Relaxed structures: R-3m Bi(0001) on F-43m GaP(111)B

3 cells of Bi(0001) on 4 of GaP(111)B, with [1-100] along [10-1]; the film is strained by −1.9% and −1.9% in the plane and +2.9% along its normal. The learned potential PET-MAD placed the film on the substrate, for up to three pairs of terminations. DFT then relaxed up to 6 Å on each side of the interface, with the rest of the substrate held and the rest of the film rigid, and the same atoms of each slab alone.

The interface (Bi18Ga32P32), relaxed in r2SCAN+rVV10:
82
Lattice="7.6854 0 0 -3.8427 6.6558 0 0 0 50.4" pbc="T T F"
Ga 1.921 1.27 7.579
Ga 0.139 4.359 7.576
Ga 3.709 4.362 7.577
P -0.211 2.099 7.679
P 4.053 2.099 7.678
P -1.918 5.549 7.747
P 1.922 5.79 7.68
Ga -0.006 2.216 10.07
Ga 3.852 2.216 10.071
Ga 1.924 5.557 10.072
Ga -1.919 5.549 10.158
P 3.851 0.005 10.897
P 7.681 0.006 10.896
P 1.923 3.329 10.885
P 5.765 3.322 10.896
Ga 0 0 13.24
Ga 3.843 0 13.24
Ga -1.921 3.328 13.24
Ga 1.921 3.328 13.24
P 1.921 1.109 14.024
P 5.764 1.109 14.024
P 0 4.437 14.024
P 3.843 4.437 14.024
Ga 1.921 1.109 16.378
Ga 5.764 1.109 16.378
Ga 0 4.437 16.378
Ga 3.843 4.437 16.378
P 0 2.219 17.162
P 3.843 2.219 17.162
P -1.921 5.546 17.162
P 1.921 5.546 17.162
Ga 0 2.219 19.515
Ga 3.843 2.219 19.515
Ga -1.921 5.546 19.515
Ga 1.921 5.546 19.515
P 0 0 20.299
P 3.843 0 20.299
P -1.921 3.328 20.299
P 1.921 3.328 20.299
Ga 0 0 22.653
Ga 3.843 0 22.653
Ga -1.921 3.328 22.653
Ga 1.921 3.328 22.653
P 1.921 1.109 23.437
P 5.764 1.109 23.437
P 0 4.437 23.437
P 3.843 4.437 23.437
Ga 1.921 1.101 25.795
Ga 5.765 1.109 25.783
Ga -0.006 4.44 25.794
Ga 3.851 4.439 25.794
P -0.003 2.217 26.572
P 3.846 2.215 26.569
P -1.92 5.545 26.599
P 1.923 5.549 26.569
Ga -0.073 2.234 28.925
Ga 3.871 2.152 28.921
Ga 1.967 5.598 28.92
Ga -1.919 5.541 28.966
P 1.922 3.325 29.609
P 0.027 0.035 29.774
P 5.719 3.331 29.791
P 0.02 6.615 29.78
Ga 1.954 3.344 31.931
Bi 3.351 0.881 32.406
Bi -0.884 3.333 32.422
Bi 3.353 5.793 32.393
Bi 5.776 1.111 34.248
Bi -1.913 5.554 34.236
Bi 1.915 3.321 34.622
Bi 4.483 3.335 36.848
Bi 0.655 5.546 36.85
Bi 0.654 1.126 36.853
Bi 3.21 1.116 38.521
Bi -0.633 3.335 38.521
Bi 3.21 5.553 38.521
Bi 5.769 1.114 41.116
Bi 1.926 3.332 41.116
Bi -1.917 5.551 41.116
Bi 0.646 1.112 42.761
Bi 4.489 3.331 42.761
Bi 0.646 5.55 42.761

The strained slab of R-3m Bi(0001) alone (Bi18), relaxed in r2SCAN+rVV10:
18
Lattice="7.6854 0 0 -3.8427 6.6558 0 0 0 24" pbc="T T F"
Bi 3.188 1.149 6.956
Bi -0.656 3.367 6.955
Bi 3.188 5.585 6.955
Bi 5.75 1.146 8.604
Bi 1.905 3.366 8.604
Bi -1.937 5.585 8.604
Bi 0.628 1.15 11.168
Bi 4.47 3.369 11.167
Bi 0.628 5.587 11.167
Bi 3.189 1.148 12.809
Bi -0.654 3.366 12.809
Bi 3.189 5.585 12.809
Bi 5.748 1.145 15.404
Bi 1.905 3.364 15.404
Bi -1.938 5.582 15.404
Bi 0.625 1.144 17.049
Bi 4.468 3.363 17.049
Bi 0.625 5.581 17.049

The interface (Bi18Ga32P32), relaxed in r2SCAN+rVV10:
82
Lattice="7.6854 0 0 -3.8427 6.6558 0 0 0 50.4" pbc="T T F"
P 3.844 4.443 6.534
Ga 3.846 2.469 8.049
Ga -2.137 5.426 8.056
Ga 2.137 5.429 8.054
P 3.84 0.002 8.52
Ga 0.003 2.227 8.849
P 1.94 3.34 9.143
P 5.75 3.339 9.146
P 3.843 6.647 9.143
Ga 3.841 0.005 11.068
Ga -0.001 0.017 11.48
Ga -1.903 3.321 11.481
Ga 1.908 3.322 11.481
P 1.972 1.081 12.139
P 5.71 1.078 12.139
P 0.001 4.501 12.139
P 3.844 4.438 12.184
Ga 1.921 1.109 14.505
Ga 5.764 1.109 14.505
Ga 0 4.437 14.505
Ga 3.843 4.437 14.505
P 0 2.219 15.289
P 3.843 2.219 15.289
P -1.921 5.546 15.289
P 1.921 5.546 15.289
Ga 0 2.219 17.642
Ga 3.843 2.219 17.642
Ga -1.921 5.546 17.642
Ga 1.921 5.546 17.642
P 0 0 18.427
P 3.843 0 18.427
P -1.921 3.328 18.427
P 1.921 3.328 18.427
Ga 0 0 20.78
Ga 3.843 0 20.78
Ga -1.921 3.328 20.78
Ga 1.921 3.328 20.78
P 1.921 1.109 21.564
P 5.764 1.109 21.564
P 0 4.437 21.564
P 3.843 4.437 21.564
Ga 1.921 1.109 23.917
Ga 5.764 1.109 23.917
Ga 0 4.437 23.917
Ga 3.843 4.437 23.917
P 0 2.219 24.702
P 3.843 2.219 24.702
P -1.921 5.546 24.702
P 1.921 5.546 24.702
Ga 0.003 2.207 27.061
Ga 3.84 2.217 27.06
Ga -1.934 5.546 27.061
Ga 1.927 5.555 27.061
P 3.842 6.655 27.822
P -1.908 3.328 27.855
P 1.91 3.339 27.856
P -0.008 6.64 27.857
Ga 0 0 30.16
Ga 3.826 0.429 30.159
Ga 2.303 3.125 30.158
Ga 5.401 3.098 30.158
P 1.854 1.097 31.171
P 5.808 1.056 31.17
P 3.867 4.5 31.168
Bi 0.046 4.447 33.695
Bi 3.883 2.23 33.776
Bi 0.043 0.008 33.852
Bi -1.229 2.292 35.419
Bi 2.545 4.427 35.428
Bi -1.186 6.625 35.422
Bi 1.318 2.221 37.97
Bi -2.52 4.438 37.97
Bi 1.319 6.653 37.968
Bi 0.038 0 39.613
Bi 3.881 2.218 39.613
Bi 0.038 4.437 39.613
Bi -1.245 2.216 42.207
Bi 2.598 4.434 42.207
Bi -1.245 6.653 42.207
Bi 1.318 2.215 43.852
Bi -2.525 4.433 43.852
Bi 1.318 6.652 43.852
